Relaxed structures from a DFT study of gaseous GaF3(NCMe); name: (acetonitrile)trifluorogallium

They can include metastable forms and fragments. An ion may have rearranged or come apart. Learned potentials proposed many of the starting structures.

The neutral form of GaF3(NCMe) (2 C, 3 F, 1 Ga, 3 H and 1 N atoms, singlet), relaxed in ωB97X-D3(BJ):
10
pbc="F F F"
Ga -1.099 2.122 0.194
F 0.056 3.181 -0.597
F -1.217 2.247 1.941
F -2.586 1.779 -0.675
C 1.032 -1.995 -0.182
C 0.374 -0.703 -0.07
N -0.143 0.309 0.019
H 2.094 -1.841 -0.377
H 0.585 -2.555 -1.004
H 0.905 -2.544 0.751

The cation of GaF3(NCMe) (2 C, 3 F, 1 Ga, 3 H and 1 N atoms, charge +1, doublet), relaxed in ωB97X-D3(BJ):
10
pbc="F F F"
Ga -1.123 1.694 0.914
F 0.158 2.882 1.511
F -0.775 1.609 2.725
F -2.611 2.079 0.176
C 0.947 -1.757 -1.116
C 0.301 -0.649 -0.45
N -0.21 0.228 0.078
H 0.988 -1.548 -2.188
H 0.366 -2.665 -0.934
H 1.958 -1.872 -0.716

The anion of GaF3(NCMe) (2 C, 3 F, 1 Ga, 3 H and 1 N atoms, charge -1, doublet), relaxed in ωB97X-D3(BJ):
10
pbc="F F F"
Ga -1.005 1.862 0.129
F -0.201 3.079 -0.921
F -0.778 2.334 1.848
F -2.767 1.865 -0.223
C 1.033 -1.924 -0.137
C 0.518 -0.561 0.272
N -0.314 0.132 -0.289
H 2.115 -1.875 -0.284
H 0.552 -2.271 -1.061
H 0.846 -2.642 0.666

The neutral form of GaF2(NCMe) (2 C, 2 F, 1 Ga, 3 H and 1 N atoms, doublet), relaxed in ωB97X-D3(BJ):
9
pbc="F F F"
Ga -0.371 -2.813 0.142
F 0.489 -2.829 1.704
F -2.132 -2.592 0.312
C 0.41 1.861 -0.394
C 0.195 0.424 -0.298
N 0.022 -0.702 -0.216
H 1.001 2.082 -1.283
H -0.555 2.365 -0.461
H 0.941 2.205 0.494

The cation of GaF2(NCMe) (2 C, 2 F, 1 Ga, 3 H and 1 N atoms, charge +1, singlet), relaxed in ωB97X-D3(BJ):
9
pbc="F F F"
Ga -0.558 -2.415 0.567
F 0.587 -3.093 1.627
F -1.989 -2.892 -0.223
C 0.433 1.872 -0.438
C 0.125 0.497 -0.116
N -0.12 -0.591 0.14
H 0.862 1.91 -1.443
H -0.49 2.457 -0.405
H 1.15 2.256 0.291

The anion of GaF2(NCMe) (2 C, 2 F, 1 Ga, 3 H and 1 N atoms, charge -1, singlet), relaxed in ωB97X-D3(BJ):
9
pbc="F F F"
Ga 1.053 -3.017 -0.47
F -0.2 -1.949 -1.397
F 1.494 -1.7 0.809
C -0.395 0.632 0.234
C -0.378 2.08 0.056
N -0.375 3.224 -0.079
H -1.221 0.357 0.892
H -0.515 0.106 -0.715
H 0.537 0.266 0.67
